Relaxed point defects in CuAl8 (I4/mmm)

Each is one defect in a periodic cell, named by the atoms that it adds and removes. Nearby atoms may have rearranged, and its site needn't be the most stable one. Unless it was free, the lattice is the bulk crystal's, which may come from another functional.

One interstitial H atom (Al64Cu8H), relaxed in r2SCAN with the lattice free:
73
Lattice="-5.5923 -5.6497 -0.0445 -2.7648 8.4425 -0.0549 1.2619 21.1822 -17.7002" pbc="T T T"
Cu -4.278 24.011 -17.753
Cu -4.33 15.556 -17.724
Cu -4.297 18.321 -17.728
Cu -1.535 23.949 -17.721
Al -5.699 19.747 -16.11
Al -2.91 19.76 -16.067
Al -5.688 22.568 -16.115
Al -2.911 22.562 -16.073
Al -2.888 25.399 -16.084
Al -2.907 16.947 -16.045
Al -0.121 19.766 -16.037
Al -0.121 22.577 -16.033
Al -4.283 12.704 -13.995
Al -4.274 15.519 -13.999
Al -1.485 15.523 -13.968
Al -4.267 18.336 -14.009
Al -1.475 18.343 -13.978
Al -4.265 21.148 -14.019
Al -1.473 21.158 -13.987
Al -1.465 23.982 -13.995
Al -5.66 14.103 -11.985
Al -2.872 14.108 -11.955
Al -5.654 16.917 -11.992
Al -2.865 16.925 -11.962
Al -2.857 19.741 -11.971
Al -2.883 11.29 -11.947
Al -0.086 14.115 -11.924
Al -0.077 16.936 -11.932
Al -4.248 15.504 -9.951
Al -4.273 7.054 -9.929
Al -4.265 9.872 -9.937
Al -1.478 9.882 -9.906
Al -4.258 12.688 -9.946
Al -1.468 12.696 -9.914
Al -1.46 15.516 -9.923
Al -1.451 18.329 -9.931
Al -5.645 5.634 -7.912
Al -5.636 8.463 -7.921
Al -2.85 8.466 -7.881
Al -5.623 11.275 -7.923
Al -2.839 11.278 -7.884
Al -5.623 14.089 -7.93
Al -2.833 14.098 -7.894
Al -2.829 16.91 -7.906
Al -4.263 4.216 -5.88
Al -7.009 7.026 -5.921
Al -4.243 7.056 -5.894
Al -6.99 9.86 -5.921
Al -4.219 9.87 -5.871
Al -4.216 12.685 -5.876
Al -1.44 7.047 -5.825
Al -1.443 9.862 -5.839
Al -5.534 -0.008 -3.891
Al -5.661 5.624 -3.854
Al -2.941 5.636 -3.902
Al -5.564 8.441 -3.852
Al -5.621 2.798 -3.821
Al -2.834 2.824 -3.793
Al -2.802 8.447 -3.805
Al -2.83 11.277 -3.814
H -1.447 5.627 -2.838
Al -6.956 4.219 -1.763
Al -4.196 -1.422 -1.732
Al -6.96 1.444 -1.69
Al -4.19 1.394 -1.74
Al -1.394 1.389 -1.689
Al -4.162 4.219 -1.739
Al -4.155 7.027 -1.749
Al -1.383 4.161 -1.625
Cu -5.566 -0.023 -0.075
Cu -5.549 5.629 -0.081
Cu -2.763 5.633 -0.054
Cu -2.791 -0.021 -0.041
